Relaxed point defects in LaY3Sc4O12 (Pm)

Each is one defect in a periodic cell, named by the atoms that it adds and removes. Nearby atoms may have rearranged, and its site needn't be the most stable one. Unless it was free, the lattice is the bulk crystal's, which may come from another functional.

O in place of one Sc atom (La4O49Sc15Y12, charge -1), loosely relaxed in r2SCAN:
80
Lattice="-10.9691 0 0.0014 -5.4818 7.9589 -5.7405 -5.4818 -7.9589 -5.7405" pbc="T T T"
La -10.92 0.035 -11.411
O -14.789 -1.637 -10.065
O -14.714 1.28 -10.05
O -20.295 -1.41 -9.916
O -20.274 1.661 -9.891
O -17.057 -0.08 -9.136
O -11.685 0.043 -9.033
Sc -16.339 2.017 -9.019
Sc -11.122 2.107 -8.956
Sc -16.465 -2.106 -8.918
Sc -11.062 -2.035 -8.871
Y -19.133 0.21 -8.673
O -10.307 -3.991 -8.583
O -15.739 3.955 -8.588
Y -13.907 -0.169 -8.52
O -18.028 2.243 -8.009
O -18.149 -2.688 -7.784
O -12.808 -2.593 -7.844
O -12.71 2.683 -7.761
O -18.154 5.189 -7.705
O -15.451 -1.475 -7.183
O -15.357 1.466 -7.219
O -10.236 -1.809 -6.98
O -10.056 2.056 -6.958
O -8.873 2.874 -6.693
O -8.082 -0.18 -6.535
Y -11.377 4.077 -6.493
Y -16.578 -4.019 -6.413
Y -11.197 -3.93 -6.422
O -13.034 -0.002 -6.371
Y -16.657 3.847 -6.415
Sc -8.365 -2.168 -6.175
Sc -13.782 -5.878 -6.064
Sc -8.246 5.966 -6.069
Sc -8.313 -5.972 -6.028
Sc -13.795 -1.967 -5.98
Sc -13.745 1.926 -6.037
Sc -13.886 5.951 -5.962
La -5.879 0.195 -5.907
La -10.988 7.899 -5.773
O -9.075 -4.082 -5.656
O -14.482 -3.945 -5.655
La -10.675 0.074 -5.659
O -14.488 3.982 -5.725
O -9.229 3.969 -5.721
O -12.02 -5.523 -4.997
O -6.652 -2.515 -4.972
O -6.627 -5.397 -4.909
O -6.482 2.49 -4.91
O -12.083 2.578 -4.9
O -6.607 5.351 -4.928
O -12.132 5.479 -4.928
O -12.161 -2.639 -4.83
O -14.787 -1.366 -4.281
O -9.289 -1.591 -4.219
O -14.693 1.608 -4.214
O -9.284 1.442 -4.016
Y -8.157 3.726 -3.627
Y -13.683 -4.148 -3.452
Y -8.171 -3.815 -3.535
O -6.254 0.019 -3.458
Y -13.682 3.867 -3.541
O -11.709 -0.041 -3.406
Sc -5.479 -1.946 -3.287
Sc -11.069 -2.068 -3.163
Sc -5.493 2.007 -3.192
Sc -11.015 2 -3.145
O -4.925 -3.909 -2.934
Y -8.358 -0.105 -2.789
Y -2.903 0.067 -2.839
O -10.274 3.943 -2.85
O -7.228 -2.376 -2.029
O -12.728 2.474 -2.029
O -7.176 2.509 -2.015
O -4.406 -1.513 -1.523
O -4.41 1.425 -1.49
O -9.989 -1.509 -1.439
O -10.086 1.71 -1.271
O -2.169 -0.06 -0.635
O -7.853 0.04 -0.525

O in place of one Sc atom (La4O49Sc15Y12, charge -2, atomic moments summing to 0.9 μB), loosely relaxed in r2SCAN:
80
Lattice="-10.9691 0 0.0014 -5.4818 7.9589 -5.7405 -5.4818 -7.9589 -5.7405" pbc="T T T"
O -14.831 -1.497 -10.04
O -14.761 1.378 -10.038
O -20.291 1.656 -10.035
O -20.312 -1.363 -9.934
O -11.859 -0.035 -9.252
O -17.128 -0.031 -9.095
Sc -16.424 2.026 -8.995
Sc -11.115 2.019 -8.955
Sc -16.5 -2.063 -8.904
Sc -11.051 -1.996 -8.903
O -15.736 -3.98 -8.591
O -10.295 -3.999 -8.595
O -15.771 3.962 -8.578
Y -13.951 -0.089 -8.541
Y -8.31 0.343 -8.527
O -18.121 2.385 -7.975
O -18.126 -2.747 -7.763
O -12.763 -2.599 -7.805
O -12.714 2.674 -7.783
O -10.068 1.261 -7.473
O -15.442 -1.469 -7.179
O -15.397 1.529 -7.199
O -10.168 -1.807 -7.039
Y -11.294 4.09 -6.527
Y -16.553 -4.031 -6.41
Y -11.18 -3.908 -6.429
O -7.926 -0.232 -6.424
O -13.067 0.021 -6.386
O -9.094 3.201 -6.448
Y -16.716 3.813 -6.415
Sc -8.333 -2.176 -6.16
Sc -13.763 -5.892 -6.062
Sc -13.732 1.965 -6.059
Sc -8.317 -5.967 -6.036
Sc -13.772 -1.942 -6.001
Sc -13.886 5.952 -5.951
Sc -8.245 6.019 -6.013
La -5.793 0.141 -5.852
La -11.002 7.903 -5.75
La -16.397 -7.889 -5.737
O -9.072 -4.084 -5.67
O -14.446 -3.924 -5.695
La -10.63 0.094 -5.681
O -14.509 3.986 -5.708
O -9.268 4.121 -5.445
O -12.023 -5.486 -4.989
O -6.634 -5.423 -4.977
O -12.016 2.572 -4.965
O -6.619 -2.556 -4.95
O -6.47 2.461 -4.871
O -6.651 5.28 -4.905
O -12.129 5.468 -4.929
O -12.146 -2.608 -4.834
O -9.264 -1.64 -4.206
O -14.754 -1.423 -4.234
O -14.663 1.594 -4.224
O -9.255 1.445 -4.012
Y -13.701 -4.059 -3.494
Y -8.197 -3.855 -3.53
Y -8.074 3.746 -3.529
Y -13.675 3.867 -3.543
O -6.21 -0.011 -3.418
Sc -5.481 -1.98 -3.262
O -11.687 -0.024 -3.347
Sc -11.052 -2.055 -3.153
Sc -10.98 2.027 -3.169
Sc -5.456 1.989 -3.175
O -4.917 -3.967 -2.952
Y -8.338 -0.131 -2.818
Y -2.859 0.071 -2.839
O -12.739 2.429 -2.077
O -12.697 -2.694 -1.957
O -7.227 -2.42 -2.035
O -7.107 2.503 -1.986
O -9.96 -1.498 -1.456
O -4.399 1.384 -1.493
O -4.474 -1.645 -1.434
O -10.044 1.74 -1.324
O -7.825 0.028 -0.585
O -2.203 -0.048 -0.64
